Crystal record: CsSrP (P4/nmm)

This crystal was derived from CsMgP (P4/nmm; itself a constructed crystal) by replacing Mg by Sr.

How was it computed?
r2SCAN: meta-GGA DFT (VASP), gave the structure
HSE06: hybrid DFT (Quantum ESPRESSO), at the r2SCAN geometry

Computing times, on virtual CPUs of a shared Intel Xeon server
Method | k-points | One run
r2SCAN (VASP) | 6×6×3 | not given
SCAN (GPAW) | 6×6×3 | 2.2 min on 2 CPUs
SCAN+rVV10 (VASP) | 6×6×3 | not given
HSE06 (Quantum ESPRESSO) | 3×3×2 | not given
DD-r2SCANH (VASP) | 3×3×2 | not given
One run is the wall time to compute the 6-atom cell from scratch, at fixed geometry with those k-points, plus any analysis of its bands, orbitals and charges, which differs between methods. One run of DD-r2SCANH (VASP) leaves out the run for its permittivity.

The cell's proportions changed by 25% as it relaxed. The HSE06 k-mesh misses a band edge, which was reached by a step of 0.12 eV along the r2SCAN bands. The formation energy's elemental references include orthorhombic P. For the thermal conductivity, force constants were fitted to randomly displaced supercells, with k-meshes of their own, for the phonons' Boltzmann equation with three-phonon, four-phonon and isotope scattering. The crystal is perfect, ordered and at its 0 K volume, and conduction and scattering by electrons are left out. With r2SCAN or PBEsol, half of about 90 measured crystals came within a fifth and nine in ten within a factor of 2, not counting the softest and most anharmonic, for which no value is given. Heat that tunnels between modes is added, by Wigner's formula. Where no program gave Born charges under r2SCAN, PBEsol's were used, which in eleven tests changed a value by up to 4%. A learned potential lacks long-range dipole forces, and is typically 10 to 25% from DFT.

Where are the atoms?
The crystal is tetragonal (P4/nmm). Its primitive cell in JSON:
{"lattice_angstrom": [[5.3788, 0.0, 0.0], [0.0, 5.3788, 0.0], [0.0, 0.0, 8.1275]], "species": ["Sr", "Sr", "P", "P", "Cs", "Cs"], "fractional": [[0.0, 0.0, 0.0], [0.5, 0.5, 0.0], [0.5, 0.0, 0.8198], [0.0, 0.5, 0.1802], [0.5, 0.0, 0.3819], [0.0, 0.5, 0.6181]]}

What does the calculation predict?
Property | Method and value
Band gap (eV) | r2SCAN gives 1.65, HSE06 gives 1.83
Formation energy (eV/atom) | r2SCAN gives −0.909
Volume per atom (Å³) | r2SCAN gives 39.19
Mean lattice thermal conductivity at 300 K (W/(m K)) | r2SCAN gives 1.33

In r2SCAN the gap is indirect; the valence edge is mainly P p; the conduction edge is mainly P s and Cs s. In GPAW, PBEsol gives a mean lattice thermal conductivity at 300 K of 0.86 W/(m K) (while in VASP it gives 1.10 W/(m K)). The hybrid DD-r2SCANH in the program VASP disagrees on the band gap, giving 2.40 eV. Local-orbital LDA in the program SIESTA disagrees on the volume per atom, giving 35.89 Å³.

What is known of its stability?
At 0 K, r2SCAN finds no imaginary vibration at the zone centre, though the machine-learned potential PET-OMat-S+D3(BJ) finds a vibration that is very soft or unstable.